Relaxed structures: ScWO4

In ScWO4, every Sc atom was replaced by La, Er or Lu. Each began in the structure of ScWO4, and the atoms and the lattice relaxed within its symmetry.

ScWO4 (Cmmm), relaxed in PBEsol (our DFT code):
{"group": "Cmmm", "cell": {"a": 6.653, "b": 6.947, "c": 2.984}, "sites": [["O", "4h", 0.2134, 0, 0.5], ["O", "4i", 0, 0.3048, 0], ["Sc", "2a", 0, 0, 0], ["W", "2c", 0, 0.5, 0.5]]}

ScWO4 (Cmmm), relaxed in PBEsol+U (VASP):
{"group": "Cmmm", "cell": {"a": 6.668, "b": 6.961, "c": 2.99}, "sites": [["O", "4h", 0.2134, 0, 0.5], ["O", "4i", 0, 0.3045, 0], ["Sc", "2a", 0, 0, 0], ["W", "2c", 0, 0.5, 0.5]]}

ScWO4 (Cmmm), relaxed in TM (VASP):
{"group": "Cmmm", "cell": {"a": 6.699, "b": 6.99, "c": 3.015}, "sites": [["O", "4h", 0.2144, 0, 0.5], ["O", "4i", 0, 0.3033, 0], ["Sc", "2a", 0, 0, 0], ["W", "2c", 0, 0.5, 0.5]]}

LaWO4 (Cmmm), unstable to distortion according to a learned potential, relaxed in PBEsol+U (VASP):
{"group": "Cmmm", "cell": {"a": 7.14, "b": 7.151, "c": 3.354}, "sites": [["La", "2a", 0, 0, 0], ["O", "4h", 0.2361, 0, 0.5], ["O", "4i", 0, 0.3329, 0], ["W", "2c", 0, 0.5, 0.5]]}

LaWO4 (Cmmm), unstable to distortion according to a learned potential, relaxed in TM (VASP):
{"group": "Cmmm", "cell": {"a": 7.156, "b": 7.181, "c": 3.388}, "sites": [["La", "2a", 0, 0, 0], ["O", "4h", 0.2363, 0, 0.5], ["O", "4i", 0, 0.3323, 0], ["W", "2c", 0, 0.5, 0.5]]}

LuWO4 (Cmmm), relaxed in PBEsol+U (VASP):
{"group": "Cmmm", "cell": {"a": 6.735, "b": 6.851, "c": 3.254}, "sites": [["Lu", "2a", 0, 0, 0], ["O", "4h", 0.2177, 0, 0.5], ["O", "4i", 0, 0.3224, 0], ["W", "2c", 0, 0.5, 0.5]]}

LuWO4 (Cmmm), relaxed in TM (VASP):
{"group": "Cmmm", "cell": {"a": 6.759, "b": 6.877, "c": 3.275}, "sites": [["Lu", "2a", 0, 0, 0], ["O", "4h", 0.2181, 0, 0.5], ["O", "4i", 0, 0.3216, 0], ["W", "2c", 0, 0.5, 0.5]]}

LaWO4 (Cmmm), held on the lattice of ScWO4, relaxed in PBEsol (our DFT code):
{"group": "Cmmm", "cell": {"a": 6.653, "b": 6.947, "c": 2.984}, "sites": [["La", "2a", 0, 0, 0], ["O", "4h", 0.2328, 0, 0.5], ["O", "4i", 0, 0.3161, 0], ["W", "2c", 0, 0.5, 0.5]]}

LaWO4 (Cmmm), held on the lattice of ScWO4, relaxed in PBEsol+U (VASP):
{"group": "Cmmm", "cell": {"a": 6.668, "b": 6.961, "c": 2.99}, "sites": [["La", "2a", 0, 0, 0], ["O", "4h", 0.2323, 0, 0.5], ["O", "4i", 0, 0.3155, 0], ["W", "2c", 0, 0.5, 0.5]]}

LaWO4 (Cmmm), held on the lattice of ScWO4, relaxed in r2SCAN (our DFT code):
{"group": "Cmmm", "cell": {"a": 6.654, "b": 6.939, "c": 3.01}, "sites": [["La", "2a", 0, 0, 0], ["O", "4h", 0.2335, 0, 0.5], ["O", "4i", 0, 0.3171, 0], ["W", "2c", 0, 0.5, 0.5]]}

LaWO4 (Cmmm), held on the lattice of ScWO4, relaxed in HSE06 (our DFT code):
{"group": "Cmmm", "cell": {"a": 6.639, "b": 6.939, "c": 2.995}, "sites": [["La", "2a", 0, 0, 0], ["O", "4h", 0.2343, 0, 0.5], ["O", "4i", 0, 0.3151, 0], ["W", "2c", 0, 0.5, 0.5]]}
